Relaxed structures: Fm-3m KF(100) on Immm K2PtS2(011)

3 cells of KF(100) on 2 of K2PtS2(011), with [011] along [100]; the film is strained by +4.3% and −3.2% in the plane and +0.0% along its normal. The learned potential PET-MAD placed the film on the substrate, for up to three pairs of terminations. DFT then relaxed up to 6 Å on each side of the interface, with the rest of the substrate held and the rest of the film rigid, and the same atoms of each slab alone.

The interface (21 F, 37 K, 8 Pt and 16 S atoms), relaxed in r2SCAN+rVV10:
82
Lattice="3.6101 0 0 0 11.6803 0 0 0 51.84" pbc="T T F"
K 3.609 1.288 6.651
K 1.804 7.128 6.651
S 1.802 3.858 7.017
S 3.607 9.698 7.017
Pt 3.605 4.74 8.262
Pt 1.8 10.58 8.262
S 1.801 5.673 9.487
S 3.606 11.513 9.487
K 1.804 2.476 10.019
K 3.609 8.316 10.019
K 0 5.433 12.139
K 1.805 11.274 12.139
S 0 2.225 12.645
S 1.805 8.065 12.645
Pt 1.805 3.152 13.869
Pt 0 8.993 13.869
S 0 4.08 15.092
S 1.805 9.92 15.092
K 0 0.871 15.598
K 1.805 6.712 15.598
K 1.805 3.857 17.762
K 0 9.697 17.762
S 1.805 0.648 18.268
S 0 6.489 18.268
Pt 0 1.576 19.492
Pt 1.805 7.416 19.492
S 1.805 2.504 20.716
S 0 8.344 20.716
K 0 5.135 21.222
K 1.805 10.975 21.222
K 0 2.292 23.352
K 1.806 8.067 23.38
S 0.001 10.713 23.828
S 1.806 4.928 23.954
Pt 1.806 11.648 25.041
Pt 0.001 5.861 25.195
S 0.001 0.908 26.249
S 1.806 6.757 26.444
K 0.001 9.404 26.715
K 1.807 3.406 26.773
K 1.805 0.803 29.034
F 0.001 3.1 29.021
F 0 10.465 29.247
K 1.805 5.097 29.37
K 1.805 8.595 29.511
F 0 6.858 29.666
F 1.805 0.949 31.813
K 0 2.894 31.822
K 0 10.696 31.933
F 1.805 4.814 31.999
K 3.609 6.775 32.119
F 1.805 8.764 32.063
K 1.807 0.949 34.624
F 0.002 2.896 34.624
K 1.807 4.843 34.624
F 0.002 6.79 34.624
K 1.807 8.736 34.624
F 0.002 10.683 34.624
F 1.807 0.949 37.261
K 0.002 2.896 37.261
F 1.807 4.843 37.261
K 0.002 6.79 37.261
F 1.807 8.736 37.261
K 0.002 10.683 37.261
K 1.807 0.949 39.899
F 0.002 2.896 39.899
K 1.807 4.843 39.899
F 0.002 6.79 39.899
K 1.807 8.736 39.899
F 0.002 10.683 39.899
K 0.012 2.903 42.538
K 0.012 6.797 42.538
K 0.012 10.69 42.538
F 1.809 0.952 42.552
F 1.809 4.846 42.552
F 1.809 8.739 42.552
K 1.807 0.949 45.177
F 0.002 2.893 45.154
K 1.807 4.842 45.177
F 0.002 6.787 45.154
K 1.807 8.735 45.177
F 0.002 10.68 45.154

The slab of Immm K2PtS2(011) alone (16 K, 8 Pt and 16 S atoms), relaxed in r2SCAN+rVV10:
40
Lattice="3.6101 0 0 0 11.6803 0 0 0 33.6" pbc="T T F"
K 3.609 1.288 6.769
K 1.804 7.128 6.769
S 1.802 3.858 7.135
S 3.607 9.698 7.135
Pt 3.605 4.74 8.38
Pt 1.8 10.58 8.38
S 1.801 5.673 9.605
S 3.606 11.513 9.605
K 1.804 2.476 10.137
K 3.609 8.316 10.137
K 0 5.433 12.257
K 1.805 11.274 12.257
S 0 2.225 12.763
S 1.805 8.065 12.763
Pt 1.805 3.152 13.987
Pt 0 8.993 13.987
S 0 4.08 15.21
S 1.805 9.92 15.21
K 0 0.871 15.716
K 1.805 6.712 15.716
K 1.805 3.857 17.88
K 0 9.697 17.88
S 1.805 0.648 18.386
S 0 6.489 18.386
Pt 0 1.576 19.61
Pt 1.805 7.416 19.61
S 1.805 2.504 20.834
S 0 8.344 20.834
K 0 5.135 21.34
K 1.805 10.975 21.34
K 0.001 2.245 23.476
K 1.807 8.086 23.477
S 1.806 4.902 23.999
S 0.001 10.742 23.999
Pt 0.001 5.829 25.237
Pt 1.807 11.669 25.236
S 0.002 0.878 26.488
S 1.807 6.718 26.489
K 1.808 3.455 26.814
K 0.002 9.295 26.814

The strained slab of Fm-3m KF(100) alone (21 F and 21 K atoms), relaxed in r2SCAN+rVV10:
42
Lattice="3.6101 0 0 0 11.6803 0 0 0 30.24" pbc="T T F"
K 1.813 0.957 7.204
F 0.008 2.904 7.223
K 1.813 4.851 7.204
F 0.008 6.797 7.223
K 1.813 8.744 7.204
F 0.008 10.691 7.223
F 1.813 0.958 9.837
K 0.008 2.905 9.846
F 1.813 4.851 9.837
K 0.008 6.798 9.846
F 1.813 8.745 9.837
K 0.008 10.691 9.846
K 1.813 0.958 12.483
F 0.008 2.905 12.483
K 1.813 4.851 12.483
F 0.008 6.798 12.483
K 1.813 8.745 12.483
F 0.008 10.691 12.483
F 1.813 0.958 15.121
K 0.008 2.905 15.121
F 1.813 4.851 15.121
K 0.008 6.798 15.121
F 1.813 8.745 15.121
K 0.008 10.691 15.121
K 1.813 0.958 17.758
F 0.008 2.905 17.758
K 1.813 4.851 17.758
F 0.008 6.798 17.758
K 1.813 8.745 17.758
F 0.008 10.691 17.758
F 1.815 0.96 20.411
K 0.018 2.912 20.398
F 1.815 4.854 20.411
K 0.018 6.805 20.398
F 1.815 8.747 20.411
K 0.018 10.698 20.398
K 1.813 0.957 23.037
F 0.008 2.902 23.013
K 1.813 4.85 23.037
F 0.008 6.795 23.013
K 1.813 8.744 23.037
F 0.008 10.689 23.013
